Relaxed structures: amorphous Cu73Y27

A learned potential made each cell by melting and quenching, and DFT then relaxed it at 0 K.

A cell of the glass, with its volume free (Cu73Y27), relaxed in r2SCAN:
100
Lattice="11.8402 0 0 0 11.8402 0 0 0 11.8402" pbc="T T T"
Cu 7.146 2.895 0.012
Cu 0.092 8.948 0.489
Y 4.25 0.418 0.613
Y 8.093 0.364 0.646
Cu 11.474 6.401 0.588
Cu 7.941 9.333 0.61
Cu 2.044 7.428 0.843
Cu 5.002 3.178 0.893
Cu 2.61 2.792 1.249
Cu 3.691 5.263 1.205
Y 4.866 8.13 1.205
Cu 9.14 7.176 1.419
Y 0.887 11.609 1.379
Cu 9.016 2.853 1.578
Y 11.835 3.217 1.893
Y 7.038 5.134 2.034
Cu 3.244 10.051 2.319
Cu 6.229 10.689 2.282
Cu 6.451 1.783 2.449
Cu 9.936 5.124 2.457
Cu 10.259 0.819 2.573
Cu 7.284 8.173 2.636
Y 9.961 9.712 2.713
Cu 1.197 8.852 2.762
Cu 11.13 7.208 2.899
Y 1.701 5.932 3.263
Cu 4.681 5.973 3.336
Cu 4.255 0.149 3.356
Cu 8.123 0.071 3.374
Cu 2.035 1.271 3.468
Y 4.167 3.143 3.596
Cu 3.45 8.02 3.877
Cu 0.091 11.453 4.116
Cu 5.177 9.722 4.228
Y 8.545 2.993 4.348
Cu 11.359 2.011 4.374
Cu 7.668 9.68 4.542
Cu 1.487 3.431 4.595
Cu 6.047 7.508 4.63
Cu 10.978 4.434 4.705
Y 8.857 6.804 4.722
Cu 6.545 5.011 4.862
Cu 11.783 9.062 4.856
Y 2.485 10.411 5.149
Y 6.267 0.325 5.272
Cu 11.629 6.651 5.288
Cu 3.669 1.058 5.622
Y 9.681 0.036 5.842
Cu 1.184 1.225 5.826
Cu 5.694 3.056 5.939
Cu 2.002 7.568 5.903
Cu 9.622 9.145 6.024
Y 4.016 5.64 6.108
Cu 4.385 8.456 6.248
Cu 10.324 2.63 6.556
Cu 2.945 3.05 6.55
Cu 6.794 6.512 6.795
Cu 0.197 10.843 6.891
Cu 7.723 2.195 7.096
Cu 4.61 10.952 7.065
Y 0.645 4.467 7.22
Y 6.883 9.152 7.483
Cu 2.345 0.171 7.678
Y 8.946 4.737 7.685
Y 11.773 8.122 7.675
Cu 9.1 7.48 7.75
Cu 0.036 1.336 7.91
Cu 6.058 4.509 7.904
Cu 7.145 0.002 8.097
Y 4.795 1.787 8.303
Cu 9.631 10.214 8.299
Cu 2.288 6.538 8.499
Cu 4.868 6.847 8.5
Cu 3.49 4.377 8.644
Y 3.182 9.262 8.771
Cu 1.991 2.389 8.905
Cu 7.361 6.635 9.245
Y 9.349 1.238 9.266
Cu 5.314 10.91 9.447
Cu 7.251 3.077 9.472
Cu 11.312 5.907 9.516
Cu 11.456 3.134 9.692
Y 0.342 11.06 9.843
Cu 2.961 0.181 10.07
Cu 7.92 10.491 10.102
Cu 5.782 8.399 10.216
Cu 6.439 0.956 10.421
Cu 1.003 7.812 10.372
Y 9.707 8.186 10.521
Y 5.457 5.082 10.667
Cu 3.485 7.204 10.696
Cu 3.6 2.735 10.752
Y 1.663 4.915 10.949
Cu 1.264 1.865 11.177
Y 9.39 4.649 11.226
Cu 2.559 9.724 11.64
Cu 6.006 10.372 11.616
Cu 7.305 7.054 11.676
Cu 10.714 1.431 11.807
Cu 10.204 10.689 11.782

A cell of the glass, with its volume free (Cu73Y27), relaxed in r2SCAN:
100
Lattice="11.8413 0 0 0 11.8413 0 0 0 11.8413" pbc="T T T"
Y 0.375 5.465 0.033
Cu 6.013 3.184 0.273
Y 9.436 8.322 0.335
Cu 0.767 8.256 0.58
Cu 2.834 0.811 0.689
Cu 6.57 8.721 0.662
Cu 9.366 5.621 0.808
Cu 2.797 6.73 0.86
Cu 10.205 3.187 1
Cu 3.861 8.867 0.991
Y 11.687 0.7 1.205
Y 7.969 1.344 1.171
Cu 1.8 10.453 1.187
Y 5.868 6.023 1.407
Cu 9.25 10.794 1.44
Cu 5.144 1.236 1.455
Cu 7.937 4.02 1.718
Y 3.396 3.606 1.82
Cu 6.687 10.848 1.934
Cu 0.624 3.357 2.091
Cu 11.287 9.728 2.11
Cu 11.14 7.078 2.2
Cu 8.361 6.762 2.726
Cu 5.98 3.119 2.842
Cu 1.476 5.629 2.8
Cu 5.438 8.706 2.887
Cu 7.955 9.089 2.984
Y 3.962 11.175 3.065
Cu 1.877 1.353 3.161
Cu 3.815 6.75 3.162
Y 10.233 4.756 3.439
Y 1.583 8.428 3.383
Cu 11.015 2.068 3.549
Cu 6.464 0.906 3.664
Cu 0.858 11.084 3.658
Cu 8.417 2.484 3.828
Cu 7.188 4.903 3.803
Y 9.608 11.422 4.183
Cu 4.136 2 4.32
Cu 4.525 4.68 4.272
Cu 6.632 10.513 4.426
Y 10.126 7.993 4.674
Cu 3.792 8.729 4.921
Y 1.814 3.458 4.98
Cu 0.493 6.109 5.003
Y 6.058 7.089 5.23
Cu 0.349 0.941 5.36
Cu 2.921 6.358 5.426
Cu 8.454 5.562 5.627
Cu 5.323 0.348 5.807
Cu 7.784 0.737 5.839
Y 6.301 3.141 5.866
Cu 7.949 9.195 5.934
Cu 0.026 10.379 5.865
Y 10.031 2.728 6.186
Cu 5.413 9.823 6.31
Y 2.724 11.087 6.36
Cu 10.604 5.557 6.607
Cu 3.672 2.014 6.955
Cu 10.179 0.147 7.127
Cu 0.944 4.784 7.181
Y 1.038 7.911 7.194
Cu 10.068 9.607 7.158
Cu 3.859 7.996 7.346
Cu 8.369 4.371 7.726
Y 3.71 5.012 7.832
Cu 6.253 8.211 7.913
Y 0.888 1.779 8.143
Cu 8.146 1.827 8.063
Y 8.864 7.271 8.073
Y 7.491 10.86 8.149
Cu 5.379 0.836 8.233
Cu 6.438 5.748 8.336
Cu 0.118 10.636 8.541
Cu 6.193 3.216 8.643
Cu 4.649 10.062 8.597
Cu 10.641 3.895 8.687
Cu 11.613 6.018 8.861
Cu 3.127 0.056 8.995
Cu 1.401 4.18 9.523
Cu 9.772 9.64 9.598
Cu 1.985 6.702 9.711
Y 9.971 0.563 10.008
Cu 11.58 8.054 10.05
Cu 7.307 8.824 10.118
Cu 6.909 1.278 10.223
Y 3.973 2.359 10.234
Y 4.788 7.465 10.239
Y 2.168 9.544 10.271
Cu 5.601 4.803 10.422
Cu 9.864 6.154 10.377
Y 8.397 3.777 10.512
Cu 1.238 0.357 10.603
Cu 11.289 2.821 10.715
Cu 7.459 6.508 10.871
Cu 3.23 4.989 11.024
Cu 7.966 10.823 11.245
Cu 11.492 10.259 11.33
Y 5.143 11.011 11.288
Cu 1.587 2.757 11.603

A cell of the glass, with its volume free (Cu73Y27), relaxed in r2SCAN:
100
Lattice="11.8526 0 0 0 11.8526 0 0 0 11.8526" pbc="T T T"
Cu 10.648 9.198 0.105
Cu 8.727 2.822 0.217
Y 4.696 5.582 0.224
Cu 5.244 11.76 0.285
Cu 4.326 2.596 0.487
Cu 2.182 3.746 0.502
Cu 3.103 8.44 0.58
Cu 0.993 10.29 0.73
Y 8.697 11.763 0.667
Cu 7.182 6.85 0.95
Cu 8.452 9.038 1.141
Y 2.477 0.676 1.17
Cu 0.771 7.905 1.202
Cu 9.972 7.146 1.442
Cu 6.387 3.401 1.455
Cu 11.444 0.317 1.659
Y 0.276 5.127 1.873
Cu 10.395 2.589 1.999
Cu 2.835 6.577 2.015
Cu 5.171 7.887 1.993
Cu 6.526 10.209 2.077
Cu 4.17 10.213 2.192
Y 8.597 4.817 2.487
Cu 8.169 1.969 2.733
Cu 0.839 2.357 2.777
Cu 5.833 5.709 2.925
Cu 2.065 9.39 2.859
Y 5.563 0.905 2.962
Y 10.982 9.544 2.985
Y 3.482 3.942 3.068
Cu 8.29 11.05 3.535
Cu 1.205 7.3 3.615
Cu 1.056 11.599 3.581
Y 7.808 8.098 3.665
Cu 2.858 1.321 3.821
Cu 10.671 6.854 3.803
Cu 6.449 3.451 3.988
Cu 11.011 3.738 4.114
Y 10.43 0.916 4.422
Y 4.059 7.624 4.468
Cu 6.034 10.367 4.504
Cu 8.798 3.271 4.917
Cu 0.658 5.354 4.891
Cu 7.522 1.134 5.001
Cu 7.052 5.665 5.088
Cu 4.804 4.852 5.243
Cu 4.52 2.21 5.382
Y 3.147 10.924 5.401
Cu 9.964 8.744 5.544
Cu 0.067 10.604 5.723
Y 1.623 2.714 5.892
Y 9.709 5.852 6.125
Cu 5.677 0.244 6.33
Cu 2.648 5.578 6.256
Cu 7.322 7.718 6.398
Y 0.833 7.849 6.354
Cu 10.798 3.168 6.546
Cu 5.407 9.294 6.547
Y 6.788 3.354 6.849
Y 8.134 10.559 6.754
Cu 9.048 1.635 6.966
Cu 3.999 3.827 7.229
Cu 0.503 5.03 7.444
Cu 3.152 8.622 7.587
Y 4.938 6.558 7.686
Cu 10.999 9.52 7.766
Cu 1.593 10.55 7.76
Cu 9.199 8.035 7.898
Y 11.305 0.412 8.147
Cu 7.168 0.888 8.229
Cu 2.405 1.146 8.228
Cu 4.789 1.786 8.21
Cu 7.701 5.987 8.206
Cu 0.46 2.927 8.575
Cu 2.061 6.462 8.705
Cu 6.836 8.691 8.68
Y 4.533 10.842 8.743
Cu 11.167 6.761 8.76
Y 9.534 3.866 9.142
Cu 5.795 4.417 9.33
Y 2.944 3.694 9.69
Cu 9.601 10.111 9.714
Cu 9.119 0.98 9.871
Cu 7.356 10.943 9.853
Cu 3.729 7.81 10.021
Y 1.037 8.898 10.047
Cu 0.359 4.894 10.104
Cu 6.264 6.661 10.147
Cu 1.57 11.776 10.135
Cu 3.71 1.052 10.474
Y 6.447 1.981 10.621
Y 8.868 7.401 10.552
Cu 11.203 11.373 11.042
Cu 7.42 4.784 11.282
Cu 2.033 6.294 11.349
Cu 11.428 6.772 11.304
Cu 3.281 10.456 11.282
Y 11.622 2.293 11.355
Y 5.859 9.141 11.442
Cu 9.973 4.898 11.813

A cell of the glass, with its volume free (Cu73Y27), relaxed in r2SCAN:
100
Lattice="11.8415 0 0 0 11.8415 0 0 0 11.8415" pbc="T T T"
Cu 1.615 6.172 0.064
Cu 6.418 7.581 0.228
Cu 9.571 1.945 0.278
Cu 5.671 3.842 0.305
Cu 4.245 6.056 0.421
Cu 2.949 8.172 0.442
Y 8.591 4.529 0.506
Cu 2.102 10.528 0.458
Y 4.394 1.251 0.565
Cu 3.128 3.922 0.623
Cu 10.319 8.954 0.784
Cu 10.905 6.493 0.869
Y 0.256 3.748 1.067
Cu 11.774 10.707 1.422
Cu 1.768 0.989 1.483
Cu 7.232 2.224 1.6
Cu 6.337 5.685 1.741
Y 8.964 11.453 1.756
Cu 6.397 9.853 1.907
Cu 11.263 1.208 2.127
Y 8.358 7.736 2.308
Cu 3.611 10.525 2.292
Cu 2.658 5.513 2.427
Y 1.042 8.181 2.43
Cu 6.083 0.294 2.508
Cu 9.463 2.7 2.561
Y 4.529 7.742 2.751
Cu 2.137 2.977 2.996
Y 4.977 3.546 3.019
Cu 10.182 5.017 3.043
Cu 3.682 0.997 3.395
Cu 7.785 4.295 3.411
Cu 10.51 9.619 3.374
Cu 0.709 5.258 3.756
Cu 10.702 7.188 3.793
Cu 7.883 10.378 4.002
Y 1.071 11.552 3.968
Cu 6.095 5.921 4.219
Cu 2.729 9.366 4.514
Y 7.662 1.629 4.556
Y 11.315 2.768 4.713
Cu 8.52 6.247 4.665
Cu 6.775 8.277 4.675
Y 5.104 10.768 4.658
Cu 2.099 7.043 4.802
Cu 10.026 11.663 4.754
Cu 2.367 2.028 5.232
Cu 0.286 8.594 5.214
Cu 4.788 1.862 5.57
Y 3.207 4.753 5.55
Cu 4.514 7.582 5.579
Cu 6.158 3.909 5.661
Cu 8.597 4.014 5.991
Y 9.404 9.038 6.015
Y 10.842 5.833 6.209
Cu 7.71 11.3 6.299
Cu 2.786 11.455 6.251
Cu 0.127 10.55 6.535
Cu 0.734 1.125 6.744
Cu 6.059 9.343 6.77
Y 6.862 6.461 6.928
Cu 1.009 3.639 7.078
Cu 5.462 0.123 7.178
Y 2.536 8.773 7.275
Cu 1.469 6.129 7.395
Cu 10.384 3.303 7.532
Y 10.096 0.523 7.657
Cu 11.619 8.057 7.672
Cu 4.906 4.115 7.806
Cu 4.062 6.413 7.833
Y 3.148 1.69 8.073
Y 7.08 2.398 8.076
Cu 9.266 7.18 8.42
Cu 8.669 4.772 8.533
Cu 1.306 11.254 8.499
Cu 4.072 10.668 8.603
Cu 5.209 8.37 8.755
Y 7.205 10.637 8.984
Cu 0.296 2.686 9.177
Cu 1.241 7.401 9.539
Y 2.541 4.724 9.577
Cu 7.435 8.037 9.698
Cu 5.339 0.666 9.794
Y 10.433 9.417 9.805
Cu 9.611 2.761 9.852
Y 11.04 5.486 9.883
Y 6.086 5.602 10.022
Cu 2.2 9.561 10.037
Cu 4.74 3.016 10.111
Cu 3.609 7.33 10.153
Cu 2.903 0.026 10.376
Cu 9.032 0.34 10.399
Cu 2.202 2.316 10.899
Cu 7.213 2.273 10.928
Y 0.081 0.541 10.962
Cu 8.975 7.223 11.287
Y 4.894 9.83 11.32
Cu 0.605 8.542 11.566
Cu 6.914 0.011 11.737
Cu 7.968 9.519 11.694

A cell of the glass, with its volume free (Cu73Y27), relaxed in r2SCAN:
100
Lattice="11.8394 0 0 0 11.8394 0 0 0 11.8394" pbc="T T T"
Y 2.331 7.356 0.253
Y 4.432 2.816 0.396
Cu 8.955 0.905 0.491
Y 11.428 4.225 0.461
Cu 6.183 5.031 0.508
Cu 10.178 10.585 0.955
Y 5.67 10.903 1.145
Cu 2.824 0.587 1.315
Cu 8.088 9.355 1.271
Cu 2.863 10.017 1.549
Y 11.796 0.938 1.7
Cu 6.905 2.012 1.677
Cu 9.538 5.783 1.742
Cu 1.998 3.002 1.842
Cu 4.205 5.873 1.922
Cu 0.383 9.535 1.862
Cu 1.845 5.325 2.165
Y 6.971 6.968 2.216
Cu 4.538 8.381 2.188
Cu 9.536 2.608 2.266
Cu 11.75 6.869 2.252
Cu 7.815 4.237 2.589
Cu 5.44 4.023 2.876
Y 8.522 0.041 3.207
Y 9.805 8.768 3.442
Cu 6.737 9.56 3.425
Cu 1.954 11.31 3.415
Cu 4.306 10.439 3.586
Y 4.073 1.453 3.743
Y 2.088 8.135 3.749
Y 11.506 4.377 3.899
Cu 1.36 2.174 3.99
Cu 6.828 2.286 4.028
Cu 11.542 10.949 3.991
Cu 9.096 5.903 4.136
Cu 4.927 6.892 4.193
Cu 10.717 1.477 4.366
Cu 9.028 3.344 4.618
Y 3.226 4.749 4.831
Cu 11.231 7.024 4.85
Cu 7.55 7.661 4.909
Cu 6.179 11.749 4.904
Y 6.72 4.917 5.465
Cu 2.73 10.325 5.537
Cu 8.032 10.107 5.605
Y 5.311 9.127 5.804
Cu 10.163 11.24 5.947
Cu 5.435 2.383 6.012
Y 1.075 0.704 6.261
Cu 1.052 3.664 6.254
Cu 0.915 6.156 6.343
Cu 4.163 0.3 6.416
Cu 9.533 8.109 6.406
Y 8.147 1.347 6.535
Cu 10.665 2.638 6.499
Cu 2.831 7.837 6.529
Y 0.285 9.154 6.641
Y 9.813 5.295 7.026
Cu 4.932 6.637 7.006
Cu 3.125 2.587 7.09
Cu 7.395 7.42 7.253
Cu 6.269 11.113 7.441
Cu 4.937 4.179 7.574
Cu 7.33 3.548 8.055
Cu 10.418 0.751 8.193
Y 2.621 5.669 8.424
Cu 11.407 7.041 8.427
Y 8.66 10.088 8.436
Y 3.362 10.211 8.409
Cu 5.964 8.759 8.656
Cu 0.467 11.277 8.661
Y 5.374 1.577 8.803
Cu 9.487 2.942 8.828
Y 0.432 3.128 8.979
Cu 2.413 0.987 9.065
Cu 9.015 7.355 9.137
Y 6.428 5.889 9.366
Cu 1.554 8.233 9.403
Cu 11.208 9.25 9.364
Cu 8.288 0.92 9.585
Cu 3.309 3.257 9.608
Cu 4.046 7.646 9.598
Cu 9.984 5.212 9.932
Cu 6.026 10.799 9.948
Cu 0.476 6.006 10.307
Cu 10.39 11.306 10.43
Cu 10.711 1.775 10.786
Cu 7.296 8.541 10.832
Cu 3.952 0.216 10.922
Cu 4.203 5.404 10.971
Cu 4.054 9.52 11.143
Y 1.296 10.693 11.154
Cu 8.132 10.811 11.235
Cu 6.551 1.008 11.302
Cu 1.71 1.926 11.337
Y 8.224 3.393 11.348
Cu 2.081 4.434 11.353
Cu 8.228 6.285 11.501
Y 10.424 7.959 11.685
Cu 5.298 7.428 11.787

A cell of the glass, with its volume free (Cu73Y27), relaxed in r2SCAN:
100
Lattice="11.8638 0 0 0 11.8638 0 0 0 11.8638" pbc="T T T"
Cu 1.996 4.582 0.134
Cu 4.146 8.256 0.443
Cu 8.677 1.14 0.811
Cu 11.535 3.705 0.807
Cu 2.023 1.483 0.883
Y 11.706 9.548 1.051
Cu 9.61 7.626 1.226
Cu 5.902 11.188 1.16
Y 3.132 10.73 1.509
Cu 5.288 3.677 1.587
Cu 6.091 5.904 1.581
Cu 4.347 1.427 1.712
Y 0.193 6.206 1.707
Cu 3.313 6.193 1.796
Y 8.406 10.356 1.87
Y 11.359 1.195 2.205
Cu 6.706 1.654 2.249
Y 8.596 3.873 2.207
Cu 2.225 8.288 2.413
Y 2.406 3.534 2.683
Cu 7.962 6.888 2.666
Y 5.317 8.139 3.221
Cu 1 10.675 3.309
Cu 2.452 0.819 3.422
Cu 8.709 0.831 3.36
Cu 11.329 3.889 3.395
Cu 9.75 8.44 3.499
Cu 4.453 5.208 3.653
Cu 10.164 6.033 3.785
Cu 10.428 10.893 3.896
Cu 5.071 2.829 4.041
Cu 6.709 5.107 3.983
Y 5.5 11.725 4.018
Cu 0.98 5.554 4.4
Cu 2.932 6.954 4.393
Cu 3.097 9.863 4.383
Cu 7.929 9.817 4.523
Cu 7.371 2.368 4.664
Y 0.406 8.349 4.71
Cu 10.185 2.19 4.863
Cu 0.931 2.637 4.963
Cu 8.747 4.299 5.033
Cu 3.285 1.752 5.498
Y 8.107 7.052 5.524
Cu 5.173 6.491 5.666
Cu 5.913 9.394 5.794
Cu 10.037 9.463 5.811
Y 0.981 11.861 5.867
Y 8.558 0.195 6.171
Y 3.001 4.503 6.198
Cu 5.586 1.393 6.283
Y 11.118 4.594 6.282
Cu 3.991 11.195 6.338
Y 6.411 4.118 6.821
Cu 1.275 6.774 6.882
Y 3.519 8.406 6.908
Cu 8.031 9.268 7.085
Cu 11.061 1.698 7.221
Cu 8.911 2.913 7.171
Cu 1.388 2.559 7.49
Cu 0.953 9.487 7.467
Cu 10.756 10.891 7.593
Cu 6.176 7.581 7.657
Cu 8.792 5.461 7.946
Y 10.75 7.824 8.19
Cu 6.863 1.63 8.313
Cu 4.455 5.932 8.258
Y 3.671 1.322 8.441
Cu 0.897 4.888 8.411
Y 6.064 10.59 8.521
Cu 0.765 0.156 8.732
Cu 10.466 3.906 9.027
Cu 8.121 7.742 9.043
Cu 8.928 10.14 9.099
Cu 2.988 4.053 9.189
Cu 2.216 6.817 9.253
Y 9.538 1.036 9.422
Cu 5.4 3.587 9.413
Cu 7.951 3.565 9.448
Cu 6.71 5.818 9.42
Cu 4.644 8.07 9.683
Cu 11.377 10.214 9.885
Y 2.343 9.708 9.989
Y 0.759 2.544 10.326
Cu 0.329 5.499 10.605
Cu 11.838 7.852 10.761
Y 9.39 5.781 10.905
Cu 9.557 8.859 11.004
Cu 4.994 10.288 11.028
Cu 7.733 10.991 11.045
Cu 3.429 0.4 11.084
Y 4.409 5.599 11.143
Y 6.206 1.541 11.234
Cu 0.845 11.739 11.343
Cu 3.649 2.844 11.399
Cu 9.554 3.019 11.39
Cu 6.96 4.357 11.574
Y 6.864 8.129 11.622
Cu 10.182 11.45 11.644
Cu 2.047 7.258 11.767
